Relaxed structures from a DFT study of Co(CH3C(O)CHC(CH2)O)(acac) adsorbed on Co/Si-terminated CoSi(100)

They can include metastable forms and reference structures, such as a clean host or a free molecule. Learned potentials proposed many of the starting structures, and made any amorphous part.

A slab (C10Co65H13O4Si64, net moment 0.8 μB), relaxed in rev-vdW-DF2 with the first 64 atoms held:
156
Lattice="12.4992 0 0 0 12.4992 0 0 0 25" pbc="T T F"
Co 0 2.219 6
Co 6.25 2.219 6
Co 3.125 5.344 6
Co 9.374 5.344 6
Co 0 8.469 6
Co 6.25 8.469 6
Co 3.125 11.594 6
Co 9.374 11.594 6
Si 0.983 0 6.055
Si 7.232 0 6.055
Si 4.107 3.125 6.055
Si 10.357 3.125 6.055
Si 0.983 6.25 6.055
Si 7.232 6.25 6.055
Si 4.107 9.374 6.055
Si 10.357 9.374 6.055
Si 4.687 0.58 6.874
Si 10.937 0.58 6.874
Co 2.468 1.562 6.929
Co 8.718 1.562 6.929
Si 1.562 3.704 6.874
Si 7.812 3.704 6.874
Co 5.593 4.687 6.929
Co 11.842 4.687 6.929
Si 4.687 6.829 6.874
Si 10.937 6.829 6.874
Co 2.468 7.812 6.929
Co 8.718 7.812 6.929
Si 1.562 9.954 6.874
Si 7.812 9.954 6.874
Co 5.593 10.937 6.929
Co 11.842 10.937 6.929
Co 4.687 2.468 8.21
Co 10.937 2.468 8.21
Co 1.562 5.593 8.21
Co 7.812 5.593 8.21
Co 4.687 8.718 8.21
Co 10.937 8.718 8.21
Co 1.562 11.842 8.21
Co 7.812 11.842 8.21
Si 0.58 1.562 8.264
Si 6.829 1.562 8.264
Si 3.704 4.687 8.264
Si 9.954 4.687 8.264
Si 0.58 7.812 8.264
Si 6.829 7.812 8.264
Si 3.704 10.937 8.264
Si 9.954 10.937 8.264
Co 5.344 0 9.139
Co 11.594 0 9.139
Si 3.125 0.983 9.084
Si 9.374 0.983 9.084
Co 2.219 3.125 9.139
Co 8.469 3.125 9.139
Si 0 4.107 9.084
Si 6.25 4.107 9.084
Co 5.344 6.25 9.139
Co 11.594 6.25 9.139
Si 3.125 7.232 9.084
Si 9.374 7.232 9.084
Co 2.219 9.374 9.139
Co 8.469 9.374 9.139
Si 0 10.357 9.084
Si 6.25 10.357 9.084
Co 0.013 2.224 10.425
Co 6.26 2.224 10.427
Co 9.394 5.338 10.422
Co 3.147 5.354 10.43
Co 0.016 8.471 10.425
Co 6.258 8.457 10.429
Co 3.132 11.585 10.423
Co 9.377 11.588 10.42
Si 4.11 3.127 10.498
Si 10.363 3.131 10.493
Si 7.237 6.248 10.486
Si 0.994 6.253 10.498
Si 4.106 9.36 10.496
Si 10.359 9.376 10.486
Si 0.977 12.497 10.489
Si 7.226 12.494 10.492
Si 4.686 0.565 11.298
Si 10.933 0.588 11.279
Co 2.475 1.54 11.302
Co 8.726 1.531 11.3
Si 1.574 3.708 11.302
Si 7.832 3.689 11.294
Co 5.609 4.684 11.346
Co 11.878 4.671 11.31
Si 4.712 6.81 11.342
Si 10.949 6.819 11.295
Co 2.488 7.797 11.333
Co 8.735 7.785 11.296
Si 1.568 9.938 11.325
Si 7.814 9.942 11.294
Co 5.599 10.898 11.314
Co 11.842 10.911 11.322
Co 4.729 2.466 12.614
Co 10.984 2.518 12.613
Co 1.643 5.637 12.632
Co 7.873 5.598 12.591
Co 4.712 8.693 12.633
Co 10.983 8.738 12.594
Co 1.569 11.855 12.591
Co 7.845 11.855 12.614
Si 3.755 4.677 12.821
Si 9.995 4.675 12.846
Si 0.596 7.823 12.81
Si 6.846 7.758 12.829
Si 3.691 10.908 12.799
Si 9.969 10.921 12.835
Si 6.855 1.518 12.86
Si 0.618 1.564 12.87
Co 11.564 0.003 13.341
Si 9.468 0.945 13.446
Co 2.222 3.091 13.401
Co 8.479 3.059 13.396
Co 11.597 6.207 13.406
Si 9.478 7.189 13.433
Co 8.456 9.309 13.39
Co 5.314 12.421 13.397
Si 3.184 0.927 13.451
Si 6.381 3.992 13.453
Si 0.117 4.089 13.467
Co 2.227 9.29 13.473
Si 6.342 10.281 13.457
Co 5.422 6.068 13.618
Si 3.205 7.186 13.566
Si 0.034 10.357 13.566
C 4.413 6.059 15.409
O 3.436 7.11 15.352
H 2.908 4.501 15.534
O 2.042 9.296 15.477
Co 3.868 9.024 15.59
C 12.432 10.297 15.557
C 5.783 6.38 15.67
H 8.261 8.52 15.829
H 11.977 9.323 15.788
O 5.669 8.761 15.946
C 1.358 10.36 15.895
H 6.405 5.545 16
C 6.315 7.664 15.994
H 11.842 11.122 15.976
H 4.533 4.015 16.103
C 3.812 4.844 16.067
O 4.23 10.752 16.162
H 8.271 6.827 16.426
C 1.977 11.486 16.42
H 4.838 0.706 16.466
C 7.732 7.782 16.467
C 3.374 11.642 16.509
H 1.342 12.312 16.741
C 3.964 0.41 17.065
H 3.233 1.229 17.075
H 3.51 5.112 17.095
H 7.747 8.179 17.494
H 4.313 0.23 18.095

A slab (C10Co65H13O4Si64, net moment 2.9 μB), relaxed in rev-vdW-DF2 with the first 64 atoms held:
156
Lattice="12.4992 0 0 0 12.4992 0 0 0 25" pbc="T T F"
Co 0 2.219 6
Co 6.25 2.219 6
Co 3.125 5.344 6
Co 9.374 5.344 6
Co 0 8.469 6
Co 6.25 8.469 6
Co 3.125 11.594 6
Co 9.374 11.594 6
Si 0.983 0 6.055
Si 7.232 0 6.055
Si 4.107 3.125 6.055
Si 10.357 3.125 6.055
Si 0.983 6.25 6.055
Si 7.232 6.25 6.055
Si 4.107 9.374 6.055
Si 10.357 9.374 6.055
Si 4.687 0.58 6.874
Si 10.937 0.58 6.874
Co 2.468 1.562 6.929
Co 8.718 1.562 6.929
Si 1.562 3.704 6.874
Si 7.812 3.704 6.874
Co 5.593 4.687 6.929
Co 11.842 4.687 6.929
Si 4.687 6.829 6.874
Si 10.937 6.829 6.874
Co 2.468 7.812 6.929
Co 8.718 7.812 6.929
Si 1.562 9.954 6.874
Si 7.812 9.954 6.874
Co 5.593 10.937 6.929
Co 11.842 10.937 6.929
Co 4.687 2.468 8.21
Co 10.937 2.468 8.21
Co 1.562 5.593 8.21
Co 7.812 5.593 8.21
Co 4.687 8.718 8.21
Co 10.937 8.718 8.21
Co 1.562 11.842 8.21
Co 7.812 11.842 8.21
Si 0.58 1.562 8.264
Si 6.829 1.562 8.264
Si 3.704 4.687 8.264
Si 9.954 4.687 8.264
Si 0.58 7.812 8.264
Si 6.829 7.812 8.264
Si 3.704 10.937 8.264
Si 9.954 10.937 8.264
Co 5.344 0 9.139
Co 11.594 0 9.139
Si 3.125 0.983 9.084
Si 9.374 0.983 9.084
Co 2.219 3.125 9.139
Co 8.469 3.125 9.139
Si 0 4.107 9.084
Si 6.25 4.107 9.084
Co 5.344 6.25 9.139
Co 11.594 6.25 9.139
Si 3.125 7.232 9.084
Si 9.374 7.232 9.084
Co 2.219 9.374 9.139
Co 8.469 9.374 9.139
Si 0 10.357 9.084
Si 6.25 10.357 9.084
Co 0.01 2.224 10.441
Co 6.269 2.224 10.433
Co 3.132 5.33 10.419
Co 9.383 5.332 10.42
Co 0.02 8.471 10.418
Co 6.258 8.471 10.422
Co 3.144 11.589 10.423
Co 9.392 11.611 10.419
Si 0.988 0.004 10.492
Si 7.238 0.022 10.494
Si 4.109 3.12 10.496
Si 10.362 3.111 10.51
Si 0.975 6.229 10.502
Si 7.23 6.256 10.475
Si 4.111 9.374 10.493
Si 10.363 9.38 10.467
Si 10.965 0.542 11.347
Si 4.7 0.573 11.303
Co 2.491 1.525 11.307
Si 1.573 3.669 11.309
Si 7.827 3.699 11.329
Co 5.603 4.665 11.303
Si 4.685 6.814 11.297
Si 10.941 6.83 11.289
Co 2.484 7.762 11.299
Co 8.714 7.812 11.282
Si 1.597 9.933 11.284
Si 7.808 9.961 11.292
Co 5.614 10.921 11.309
Co 11.864 10.925 11.319
Co 8.724 1.573 11.364
Co 11.849 4.654 11.398
Co 10.978 2.379 12.643
Co 4.752 2.492 12.618
Co 1.585 5.557 12.613
Co 7.836 5.648 12.586
Co 4.731 8.729 12.605
Co 10.966 8.749 12.564
Co 1.618 11.841 12.598
Co 7.867 11.882 12.602
Si 9.949 4.704 12.734
Si 9.975 10.926 12.747
Si 0.608 7.76 12.834
Si 0.596 1.484 12.91
Si 6.881 1.576 12.887
Si 3.718 4.666 12.863
Si 6.855 7.814 12.86
Si 3.746 10.913 12.859
Co 2.212 3.042 13.405
Si 6.327 4.1 13.442
Co 5.332 6.203 13.404
Si 9.42 7.234 13.421
Co 2.237 9.287 13.383
Co 8.453 9.355 13.414
Si 0.15 10.194 13.414
Co 5.346 12.462 13.411
Si 3.228 0.936 13.458
Co 11.549 6.255 13.47
Si 3.21 7.167 13.465
Si 6.34 10.337 13.461
Si 9.395 0.911 13.583
Co 8.496 3.131 13.569
Si 0.097 4.001 13.604
Co 11.653 12.211 13.636
Co 10.592 2.511 15.108
O 11.855 4.171 15.225
O 9.588 0.594 15.325
H 8.841 10.531 15.278
C 10.474 11.981 15.348
C 11.308 5.454 15.414
C 12.203 6.546 15.408
O 8.957 3.471 15.509
H 0.772 6.35 15.509
C 11.855 12.116 15.711
H 11.854 7.492 15.829
H 10.417 9.869 15.851
C 9.762 10.751 15.858
H 6.831 5.062 16.006
C 9.986 5.577 16.013
H 12.341 11.172 15.977
C 8.94 4.697 16.058
C 0.029 0.762 16.247
H 2.08 1.322 16.207
O 12.007 1.908 16.344
H 9.819 6.538 16.507
H 1.829 12.092 16.613
C 1.436 0.608 16.75
C 7.654 5.034 16.744
H 9.436 10.954 16.894
H 7.702 6.01 17.244
H 7.4 4.256 17.48
H 1.475 0.887 17.814

A slab (C10Co65H13O4Si64), relaxed in rev-vdW-DF2 with the first 64 atoms held:
156
Lattice="12.4992 0 0 0 12.4992 0 0 0 25" pbc="T T F"
Co 0 2.219 6
Co 6.25 2.219 6
Co 3.125 5.344 6
Co 9.374 5.344 6
Co 0 8.469 6
Co 6.25 8.469 6
Co 3.125 11.594 6
Co 9.374 11.594 6
Si 0.983 0 6.055
Si 7.232 0 6.055
Si 4.107 3.125 6.055
Si 10.357 3.125 6.055
Si 0.983 6.25 6.055
Si 7.232 6.25 6.055
Si 4.107 9.374 6.055
Si 10.357 9.374 6.055
Si 4.687 0.58 6.874
Si 10.937 0.58 6.874
Co 2.468 1.562 6.929
Co 8.718 1.562 6.929
Si 1.562 3.704 6.874
Si 7.812 3.704 6.874
Co 5.593 4.687 6.929
Co 11.842 4.687 6.929
Si 4.687 6.829 6.874
Si 10.937 6.829 6.874
Co 2.468 7.812 6.929
Co 8.718 7.812 6.929
Si 1.562 9.954 6.874
Si 7.812 9.954 6.874
Co 5.593 10.937 6.929
Co 11.842 10.937 6.929
Co 4.687 2.468 8.21
Co 10.937 2.468 8.21
Co 1.562 5.593 8.21
Co 7.812 5.593 8.21
Co 4.687 8.718 8.21
Co 10.937 8.718 8.21
Co 1.562 11.842 8.21
Co 7.812 11.842 8.21
Si 0.58 1.562 8.264
Si 6.829 1.562 8.264
Si 3.704 4.687 8.264
Si 9.954 4.687 8.264
Si 0.58 7.812 8.264
Si 6.829 7.812 8.264
Si 3.704 10.937 8.264
Si 9.954 10.937 8.264
Co 5.344 0 9.139
Co 11.594 0 9.139
Si 3.125 0.983 9.084
Si 9.374 0.983 9.084
Co 2.219 3.125 9.139
Co 8.469 3.125 9.139
Si 0 4.107 9.084
Si 6.25 4.107 9.084
Co 5.344 6.25 9.139
Co 11.594 6.25 9.139
Si 3.125 7.232 9.084
Si 9.374 7.232 9.084
Co 2.219 9.374 9.139
Co 8.469 9.374 9.139
Si 0 10.357 9.084
Si 6.25 10.357 9.084
Co 0.012 2.221 10.426
Co 6.259 2.212 10.425
Co 3.147 5.349 10.423
Co 9.39 5.347 10.423
Co 0.02 8.478 10.43
Co 6.266 8.465 10.424
Co 3.135 11.577 10.427
Co 9.391 11.594 10.428
Si 4.11 3.118 10.492
Si 10.36 3.136 10.482
Si 7.239 6.245 10.496
Si 0.989 6.252 10.478
Si 4.109 9.371 10.49
Si 10.364 9.384 10.488
Si 0.983 12.484 10.484
Si 7.231 12.493 10.492
Si 4.693 0.555 11.299
Si 10.952 0.578 11.323
Co 2.48 1.523 11.296
Co 8.723 1.544 11.293
Si 1.579 3.688 11.292
Si 7.818 3.7 11.298
Co 5.617 4.652 11.309
Co 11.851 4.693 11.325
Si 4.715 6.816 11.291
Si 10.953 6.816 11.322
Co 2.483 7.802 11.331
Co 8.736 7.788 11.309
Si 7.823 9.943 11.304
Co 5.606 10.9 11.317
Si 1.571 9.926 11.357
Co 11.846 10.939 11.357
Co 4.726 2.47 12.61
Co 10.966 2.512 12.594
Co 1.613 5.593 12.579
Co 7.882 5.618 12.626
Co 4.74 8.726 12.607
Co 10.982 8.735 12.588
Co 1.581 11.832 12.598
Co 7.86 11.864 12.613
Si 0.587 1.524 12.802
Si 0.578 7.754 12.768
Si 6.849 1.539 12.852
Si 3.74 4.641 12.855
Si 9.999 4.677 12.872
Si 6.868 7.797 12.852
Si 3.696 10.87 12.859
Si 9.991 10.928 12.854
Si 3.209 0.899 13.435
Si 9.441 0.974 13.415
Co 2.206 3.045 13.396
Co 8.457 3.083 13.402
Si 0.105 4.034 13.443
Co 5.354 6.185 13.393
Si 3.244 7.121 13.417
Co 8.473 9.328 13.416
Co 5.322 12.423 13.406
Si 6.351 4.062 13.47
Si 9.484 7.213 13.459
Si 6.348 10.308 13.471
Co 11.571 12.474 13.544
Co 11.63 6.114 13.58
Co 2.204 9.223 13.58
Si 0.042 10.336 13.567
C 11.756 0.296 15.68
H 1.314 2.141 15.733
C 11.592 5.944 15.666
O 2.081 9.116 15.651
H 11.386 1.319 15.798
Co 0.347 9.856 15.779
C 12.485 7.063 15.852
O 11.956 8.246 15.855
C 0.642 0.12 16.043
H 11.984 4.988 16.03
H 10.567 6.13 16.001
H 4.457 8.182 15.975
H 8.714 11.418 16.007
C 1.393 6.869 16.111
C 2.331 7.872 16.093
O 1.214 11.491 16.108
C 10.835 11.764 16.078
H 9.162 0.643 16.24
O 11.169 10.544 16.23
H 1.723 5.863 16.376
C 1.438 1.319 16.463
C 9.429 12.105 16.485
H 2.501 1.064 16.556
C 3.719 7.705 16.636
H 3.977 6.646 16.772
H 1.062 1.686 17.433
H 3.775 8.213 17.614
H 9.345 11.967 17.575

A slab (C10Co65H13O4Si64, net moment 2.4 μB), relaxed in rev-vdW-DF2 with the first 64 atoms held:
156
Lattice="12.4992 0 0 0 12.4992 0 0 0 25" pbc="T T F"
Co 0 2.219 6
Co 6.25 2.219 6
Co 3.125 5.344 6
Co 9.374 5.344 6
Co 0 8.469 6
Co 6.25 8.469 6
Co 3.125 11.594 6
Co 9.374 11.594 6
Si 0.983 0 6.055
Si 7.232 0 6.055
Si 4.107 3.125 6.055
Si 10.357 3.125 6.055
Si 0.983 6.25 6.055
Si 7.232 6.25 6.055
Si 4.107 9.374 6.055
Si 10.357 9.374 6.055
Si 4.687 0.58 6.874
Si 10.937 0.58 6.874
Co 2.468 1.562 6.929
Co 8.718 1.562 6.929
Si 1.562 3.704 6.874
Si 7.812 3.704 6.874
Co 5.593 4.687 6.929
Co 11.842 4.687 6.929
Si 4.687 6.829 6.874
Si 10.937 6.829 6.874
Co 2.468 7.812 6.929
Co 8.718 7.812 6.929
Si 1.562 9.954 6.874
Si 7.812 9.954 6.874
Co 5.593 10.937 6.929
Co 11.842 10.937 6.929
Co 4.687 2.468 8.21
Co 10.937 2.468 8.21
Co 1.562 5.593 8.21
Co 7.812 5.593 8.21
Co 4.687 8.718 8.21
Co 10.937 8.718 8.21
Co 1.562 11.842 8.21
Co 7.812 11.842 8.21
Si 0.58 1.562 8.264
Si 6.829 1.562 8.264
Si 3.704 4.687 8.264
Si 9.954 4.687 8.264
Si 0.58 7.812 8.264
Si 6.829 7.812 8.264
Si 3.704 10.937 8.264
Si 9.954 10.937 8.264
Co 5.344 0 9.139
Co 11.594 0 9.139
Si 3.125 0.983 9.084
Si 9.374 0.983 9.084
Co 2.219 3.125 9.139
Co 8.469 3.125 9.139
Si 0 4.107 9.084
Si 6.25 4.107 9.084
Co 5.344 6.25 9.139
Co 11.594 6.25 9.139
Si 3.125 7.232 9.084
Si 9.374 7.232 9.084
Co 2.219 9.374 9.139
Co 8.469 9.374 9.139
Si 0 10.357 9.084
Si 6.25 10.357 9.084
Co 0.01 2.221 10.426
Co 6.264 2.22 10.423
Co 9.393 5.337 10.425
Co 3.141 5.356 10.427
Co 0.018 8.468 10.43
Co 6.27 8.473 10.432
Co 3.132 11.586 10.422
Co 9.382 11.582 10.422
Si 0.98 0.009 10.477
Si 4.111 3.128 10.479
Si 10.358 3.123 10.496
Si 7.241 6.247 10.485
Si 0.987 6.259 10.494
Si 4.118 9.373 10.485
Si 10.359 9.371 10.493
Si 7.224 12.482 10.506
Si 4.698 0.58 11.306
Si 10.932 0.566 11.3
Co 8.728 1.515 11.307
Co 2.471 1.557 11.292
Si 1.565 3.707 11.3
Si 7.837 3.684 11.289
Co 5.606 4.68 11.32
Co 11.865 4.667 11.315
Si 4.729 6.804 11.323
Si 10.951 6.819 11.302
Co 2.476 7.826 11.341
Co 8.746 7.772 11.305
Si 7.827 9.924 11.306
Si 1.573 9.952 11.322
Co 11.853 10.915 11.303
Co 5.603 10.909 11.38
Co 4.713 2.501 12.594
Co 10.974 2.48 12.61
Co 1.611 5.628 12.621
Co 7.863 5.599 12.597
Co 4.75 8.683 12.595
Co 11.002 8.743 12.615
Co 7.829 11.803 12.62
Co 1.587 11.889 12.591
Si 3.699 10.946 12.725
Si 3.732 4.658 12.803
Si 6.846 1.507 12.854
Si 0.603 1.56 12.856
Si 9.989 4.664 12.859
Si 6.859 7.749 12.866
Si 0.623 7.816 12.852
Si 9.965 10.92 12.86
Si 3.178 0.973 13.44
Co 8.467 3.047 13.391
Co 2.202 3.093 13.422
Si 6.379 3.99 13.415
Co 11.594 6.209 13.414
Si 3.213 7.138 13.412
Co 8.472 9.291 13.4
Si 0.074 10.346 13.442
Co 11.578 12.452 13.408
Si 9.451 0.924 13.473
Si 0.089 4.075 13.472
Si 9.483 7.185 13.458
Co 5.303 12.462 13.491
Co 5.367 6.069 13.603
Co 2.251 9.35 13.565
Si 6.337 10.219 13.605
Co 4.203 8.429 15.083
O 5.573 10.261 15.209
C 5.96 0.138 15.447
C 5.063 11.545 15.448
O 2.68 9.616 15.473
H 7.03 12.438 15.524
H 2.737 3.92 15.659
C 5.095 5.537 15.707
H 5.62 1.072 15.902
H 5.447 4.519 15.903
H 7.75 5.172 16.024
C 6.076 6.562 15.986
O 3.143 6.874 16.045
H 0.587 11.208 16.049
C 3.718 5.75 16.102
H 8.191 6.913 16.102
O 5.786 7.801 16.075
C 2.693 10.813 16.073
C 3.75 11.679 16.052
C 7.46 6.155 16.416
H 3.597 0.132 16.566
C 2.92 4.564 16.553
C 1.415 11.145 16.78
H 1.948 4.88 16.949
H 3.467 3.95 17.282
H 1.479 12.101 17.314
H 7.472 6.117 17.519
H 1.157 10.343 17.489
